Relaxed structures: ScAl2CNO

In ScAl2CNO, every Sc atom was replaced by Y or In. Each began in the structure of ScAl2CNO, and the atoms and the lattice relaxed within its symmetry.

ScAl2CNO (R-3m), relaxed in LDA (VASP):
{"group": "R-3m", "cell": {"a": 3.204, "c": 43.962}, "sites": [["Al", "6c", 0, 0, 0.1175], ["Al", "6c", 0, 0, 0.2685], ["C", "6c", 0, 0, 0.1992], ["N", "6c", 0, 0, 0.0735], ["O", "6c", 0, 0, 0.3105], ["Sc", "3a", 0, 0, 0], ["Sc", "3b", 0, 0, 0.5]]}

YAl2CNO (R-3m), relaxed in LDA (VASP):
{"group": "R-3m", "cell": {"a": 3.326, "c": 44.713}, "sites": [["Al", "6c", 0, 0, 0.1154], ["Al", "6c", 0, 0, 0.268], ["C", "6c", 0, 0, 0.2022], ["N", "6c", 0, 0, 0.0726], ["O", "6c", 0, 0, 0.3089], ["Y", "3a", 0, 0, 0], ["Y", "3b", 0, 0, 0.5]]}

YAl2CNO (R-3m), relaxed in HISS (our DFT code):
{"group": "R-3m", "cell": {"a": 3.338, "c": 44.937}, "sites": [["Al", "6c", 0, 0, 0.1151], ["Al", "6c", 0, 0, 0.2681], ["C", "6c", 0, 0, 0.2026], ["N", "6c", 0, 0, 0.0726], ["O", "6c", 0, 0, 0.3088], ["Y", "3a", 0, 0, 0], ["Y", "3b", 0, 0, 0.5]]}

InAl2CNO (R-3m), relaxed in PBEsol (our DFT code):
{"group": "R-3m", "cell": {"a": 3.254, "c": 45.475}, "sites": [["Al", "6c", 0, 0, 0.1168], ["Al", "6c", 0, 0, 0.2681], ["C", "6c", 0, 0, 0.2014], ["In", "3a", 0, 0, 0], ["In", "3b", 0, 0, 0.5], ["N", "6c", 0, 0, 0.0738], ["O", "6c", 0, 0, 0.3092]]}

InAl2CNO (R-3m), relaxed in LDA (VASP):
{"group": "R-3m", "cell": {"a": 3.233, "c": 45.151}, "sites": [["Al", "6c", 0, 0, 0.1168], ["Al", "6c", 0, 0, 0.2682], ["C", "6c", 0, 0, 0.2014], ["In", "3a", 0, 0, 0], ["In", "3b", 0, 0, 0.5], ["N", "6c", 0, 0, 0.0738], ["O", "6c", 0, 0, 0.3092]]}

InAl2CNO (R-3m), relaxed in HISS (our DFT code):
{"group": "R-3m", "cell": {"a": 3.233, "c": 45.007}, "sites": [["Al", "6c", 0, 0, 0.1167], ["Al", "6c", 0, 0, 0.2682], ["C", "6c", 0, 0, 0.2015], ["In", "3a", 0, 0, 0], ["In", "3b", 0, 0, 0.5], ["N", "6c", 0, 0, 0.0736], ["O", "6c", 0, 0, 0.3095]]}

YAl2CNO (R-3m), held on the lattice of ScAl2CNO, relaxed in LDA (VASP):
{"group": "R-3m", "cell": {"a": 3.204, "c": 43.971}, "sites": [["Al", "6c", 0, 0, 0.1154], ["Al", "6c", 0, 0, 0.2675], ["C", "6c", 0, 0, 0.2022], ["N", "6c", 0, 0, 0.0728], ["O", "6c", 0, 0, 0.3082], ["Y", "3a", 0, 0, 0], ["Y", "3b", 0, 0, 0.5]]}

YAl2CNO (R-3m), held on the lattice of ScAl2CNO, relaxed in HISS (our DFT code):
{"group": "R-3m", "cell": {"a": 3.211, "c": 44.181}, "sites": [["Al", "6c", 0, 0, 0.1151], ["Al", "6c", 0, 0, 0.2676], ["C", "6c", 0, 0, 0.2025], ["N", "6c", 0, 0, 0.0729], ["O", "6c", 0, 0, 0.3081], ["Y", "3a", 0, 0, 0], ["Y", "3b", 0, 0, 0.5]]}
